Relaxed surfaces of CeTeCl (Pnma)

Miller indices refer to the conventional cell with roughly a = 7.9 Å, b = 4.5 Å, c = 9.4 Å. A slab's termination, or an adsorbate's site, needn't be the most stable one. Unless it was free, the lattice is the bulk crystal's, which may come from another functional.

A (111) slab (40 Ce, 40 Cl and 40 Te atoms), relaxed in r2SCAN+rVV10:
120
Lattice="9.0859 0 0 4.405 20.2555 0 0 0 33.1343" pbc="T T F"
Cl 1.339 2.17 7.715
Cl 3.541 12.298 7.715
Te 6.532 0.873 7.989
Cl 6.48 8.116 8.004
Te 8.734 11.001 7.989
Cl 8.683 18.244 8.004
Ce 3.481 0.807 8.938
Ce 5.683 10.935 8.938
Ce 4.624 6.307 9.316
Te 3.094 8.986 9.289
Ce 6.826 16.435 9.316
Te 5.297 19.113 9.289
Te 1.563 5.399 9.453
Te 3.766 15.526 9.453
Ce 8.377 2.84 9.724
Ce 10.579 12.968 9.724
Ce 9.07 8.327 9.789
Ce 11.273 18.455 9.789
Cl 7.292 5.999 10.422
Cl 9.494 16.126 10.421
Te 4.989 3.264 10.572
Te 7.191 13.392 10.572
Cl 1.692 1.966 11.035
Cl 3.894 12.094 11.035
Cl 7.74 0.615 11.426
Cl 9.942 10.743 11.426
Te 6.602 9.507 11.636
Te 8.805 19.635 11.636
Cl 4.294 6.738 11.989
Cl 6.497 16.866 11.989
Ce 2.447 4.471 12.501
Ce 3.424 9.565 12.51
Ce 4.649 14.598 12.501
Ce 5.626 19.693 12.51
Te 10.029 7.393 12.817
Te 12.232 17.521 12.817
Te 8.419 3.837 13.067
Te 10.621 13.965 13.067
Ce 6.93 6.747 13.426
Ce 9.132 16.875 13.426
Ce 5.919 1.725 13.454
Ce 8.121 11.852 13.454
Cl 5.076 4.516 14.125
Cl 7.279 14.644 14.125
Te 2.789 1.7 14.352
Te 4.991 11.828 14.352
Cl 8.502 0.513 14.578
Cl 10.704 10.641 14.578
Cl 7.763 9.281 14.965
Cl 9.965 19.409 14.965
Te 4.417 8.059 15.234
Te 6.62 18.187 15.234
Cl 2.121 5.217 15.377
Cl 4.324 15.345 15.377
Ce 10.325 8.086 16.048
Ce 12.528 18.214 16.048
Ce 9.398 2.994 16.119
Ce 11.6 13.122 16.119
Te 7.85 5.898 16.413
Te 10.053 16.026 16.413
Te 6.231 2.375 16.721
Te 8.434 12.502 16.721
Ce 4.684 5.279 17.016
Ce 6.886 15.406 17.016
Ce 3.756 0.187 17.087
Ce 5.959 10.315 17.087
Cl 2.874 3.056 17.758
Cl 5.077 13.183 17.758
Te 0.579 0.214 17.9
Te 2.781 10.342 17.9
Cl 8.521 9.119 18.17
Cl 10.724 19.247 18.17
Cl 5.58 7.76 18.556
Cl 7.782 17.887 18.556
Te 2.207 6.573 18.782
Te 4.409 16.701 18.782
Cl 9.006 3.757 19.009
Cl 11.208 13.884 19.009
Ce 7.152 1.526 19.708
Ce 8.163 6.548 19.681
Ce 9.354 11.654 19.708
Ce 10.366 16.676 19.681
Te 5.663 4.436 20.068
Te 7.865 14.564 20.068
Te 4.052 0.88 20.318
Te 6.255 11.007 20.318
Ce 2.549 3.802 20.633
Ce 3.774 8.836 20.624
Ce 4.751 13.93 20.633
Ce 5.977 18.964 20.624
Cl 0.702 1.535 21.145
Cl 2.904 11.662 21.145
Te 9.682 8.893 21.499
Te 11.885 19.021 21.499
Cl 6.342 7.658 21.708
Cl 8.545 17.785 21.708
Cl 3.304 6.307 22.099
Cl 5.507 16.435 22.099
Te 9.092 5.009 22.563
Te 11.295 15.137 22.563
Cl 6.79 2.274 22.713
Cl 8.992 12.402 22.713
Ce 7.214 10.074 23.345
Ce 9.417 20.201 23.345
Ce 5.705 5.433 23.411
Ce 7.908 15.561 23.411
Te 3.432 2.874 23.682
Te 5.635 13.002 23.682
Ce 9.458 1.966 23.818
Te 4.104 9.415 23.845
Ce 11.66 12.094 23.818
Te 6.306 19.543 23.845
Ce 10.601 7.466 24.196
Ce 12.803 17.594 24.196
Cl 7.602 0.157 25.13
Te 7.55 7.4 25.145
Cl 9.804 10.284 25.13
Te 9.753 17.528 25.145
Cl 3.657 6.103 25.419
Cl 5.86 16.23 25.419

A (013) slab (40 Ce, 40 Cl and 40 Te atoms), relaxed in r2SCAN+rVV10:
120
Lattice="15.8219 0 0 7.9121 16.3498 0 0 0 27.0571" pbc="T T F"
Te 8.085 4.576 7.829
Te 15.996 4.576 7.829
Cl 11.002 7.125 7.781
Cl 18.913 7.125 7.78
Te 11.693 12.751 7.83
Te 19.605 12.751 7.83
Cl 8.775 15.303 7.774
Cl 16.688 15.301 7.779
Ce 1.428 1.715 8.395
Ce 9.339 1.715 8.395
Ce 10.439 9.89 8.396
Ce 18.35 9.89 8.396
Cl 6.524 1.131 8.528
Cl 14.435 1.132 8.529
Cl 5.343 9.305 8.528
Cl 13.254 9.305 8.528
Te 4.007 3.659 8.928
Te 11.918 3.659 8.928
Ce 5.685 6.388 8.925
Ce 13.596 6.388 8.925
Te 7.861 11.835 8.929
Te 15.772 11.834 8.928
Ce 14.094 14.563 8.925
Ce 22.005 14.563 8.924
Te 3.556 0.012 10.242
Te 11.467 0.013 10.242
Te 8.311 8.188 10.242
Te 16.222 8.188 10.242
Ce 9.723 5.315 10.534
Ce 17.634 5.315 10.534
Ce 10.057 13.489 10.536
Ce 17.967 13.49 10.535
Cl 8.8 2.49 10.936
Cl 16.712 2.49 10.936
Cl 10.978 10.664 10.936
Cl 18.889 10.665 10.936
Cl 6.745 4.912 11.196
Cl 14.657 4.912 11.197
Cl 13.034 13.087 11.198
Cl 20.945 13.087 11.197
Ce 5.826 2.087 11.256
Ce 13.737 2.087 11.257
Ce 6.041 10.262 11.257
Ce 13.952 10.261 11.257
Te 4.228 7.343 11.586
Te 12.139 7.342 11.587
Te 7.641 15.517 11.586
Te 15.551 15.517 11.586
Te 3.556 3.697 12.881
Te 11.466 3.697 12.881
Te 8.313 11.872 12.882
Te 16.224 11.872 12.881
Ce 2.04 0.767 13.165
Ce 9.951 0.767 13.166
Ce 9.827 8.942 13.166
Ce 17.738 8.942 13.165
Cl 8.939 6.098 13.379
Cl 16.85 6.099 13.379
Cl 10.841 14.274 13.38
Cl 18.752 14.274 13.38
Cl 4.983 0.39 13.677
Cl 12.894 0.39 13.678
Cl 6.885 8.565 13.678
Cl 14.796 8.565 13.678
Ce 5.997 5.722 13.891
Ce 13.908 5.722 13.892
Ce 13.783 13.896 13.892
Ce 21.694 13.897 13.892
Te 7.511 2.792 14.175
Te 15.422 2.792 14.176
Te 12.268 10.966 14.176
Te 20.179 10.967 14.176
Te 3.684 7.322 15.47
Te 11.596 7.321 15.471
Te 8.184 15.496 15.471
Te 16.095 15.496 15.471
Ce 9.782 4.402 15.8
Ce 17.693 4.402 15.8
Ce 9.998 12.577 15.801
Ce 17.908 12.577 15.8
Cl 2.79 1.577 15.86
Cl 10.701 1.577 15.86
Cl 9.078 9.752 15.861
Cl 16.989 9.752 15.86
Cl 4.845 4 16.121
Cl 12.756 3.999 16.121
Cl 7.023 12.174 16.121
Cl 14.934 12.174 16.121
Ce 5.767 1.175 16.521
Ce 13.679 1.174 16.522
Ce 6.101 9.348 16.523
Ce 14.012 9.349 16.523
Te 7.512 6.476 16.815
Te 15.423 6.476 16.815
Te 12.268 14.652 16.815
Te 20.179 14.651 16.815
Ce 1.73 0.101 18.132
Ce 9.641 0.101 18.133
Te 7.963 2.829 18.128
Te 15.874 2.83 18.129
Ce 10.139 8.276 18.133
Ce 18.05 8.276 18.132
Te 11.817 11.005 18.129
Te 19.728 11.005 18.129
Cl 10.481 5.358 18.529
Cl 18.392 5.359 18.529
Cl 9.299 13.533 18.529
Cl 17.21 13.532 18.528
Ce 5.385 4.774 18.661
Ce 13.295 4.773 18.662
Ce 6.485 12.949 18.662
Ce 14.396 12.949 18.662
Te 4.13 1.913 19.227
Te 12.041 1.913 19.227
Te 7.738 10.088 19.228
Te 15.649 10.088 19.228
Cl 4.822 7.539 19.276
Cl 12.733 7.538 19.277
Cl 14.961 15.711 19.283
Cl 22.87 15.713 19.278

A (310) slab (24 Ce, 24 Cl and 24 Te atoms), relaxed in r2SCAN+rVV10:
72
Lattice="9.347 0 0 -0.0145 15.5654 0 0 0 29.8317" pbc="T T F"
Te 1.537 14.292 7.831
Cl 5.307 14.022 8.311
Ce 3.348 11.78 8.41
Te 3.102 8.498 8.833
Cl 0.555 11.004 8.819
Cl 8.736 7.954 9.423
Ce 8.222 13.22 9.448
Ce 1.258 5.811 9.54
Te 6.204 10.72 9.553
Cl 4.08 5.26 9.924
Te 1.515 2.643 9.963
Ce 3.348 15.483 10.245
Cl 5.25 2.106 10.485
Ce 5.839 7.604 10.508
Te 7.742 4.874 10.699
Cl 0.441 15.002 11.152
Ce 1.195 9.559 11.321
Te 3.035 12.387 11.358
Ce 8.092 1.862 11.679
Te 6.237 14.558 11.753
Cl 8.798 11.908 11.893
Cl 4.093 9.103 12.291
Ce 3.515 3.691 12.379
Te 1.585 6.506 12.467
Ce 5.874 11.446 12.713
Te 7.765 8.7 12.908
Cl 5.192 6.098 12.996
Te 3.081 0.633 13.439
Cl 0.571 3.27 13.439
Ce 8.083 5.572 13.846
Ce 1.167 13.506 13.767
Cl 8.778 0.266 14.129
Te 6.212 2.864 14.096
Te 1.568 10.34 14.584
Cl 4.093 12.972 14.592
Ce 3.457 7.635 14.899
Ce 5.856 15.28 14.932
Cl 5.22 9.943 15.24
Te 7.745 12.575 15.248
Te 3.115 4.485 15.736
Cl 0.549 7.083 15.703
Ce 1.245 1.777 15.985
Ce 8.146 9.409 16.065
Cl 8.756 4.079 16.393
Te 6.246 6.717 16.393
Cl 4.135 1.251 16.836
Te 1.548 14.215 16.923
Ce 3.439 11.468 17.119
Te 7.742 0.843 17.365
Ce 5.813 3.658 17.453
Cl 5.22 13.812 17.54
Cl 0.514 11.007 17.939
Te 3.076 8.357 18.079
Ce 1.235 5.487 18.153
Te 6.278 10.528 18.473
Ce 8.117 13.356 18.51
Cl 8.871 7.912 18.68
Te 1.586 2.475 19.133
Cl 4.077 5.244 19.346
Ce 3.474 15.31 19.324
Ce 5.964 7.432 19.587
Cl 5.247 2.089 19.907
Te 7.812 4.707 19.869
Ce 8.07 1.538 20.292
Te 3.109 12.195 20.279
Ce 1.09 9.694 20.384
Cl 0.576 14.961 20.408
Cl 8.757 11.911 21.013
Te 6.21 14.417 20.998
Ce 5.965 11.135 21.421
Cl 4.006 8.893 21.521
Te 7.776 8.623 22.001
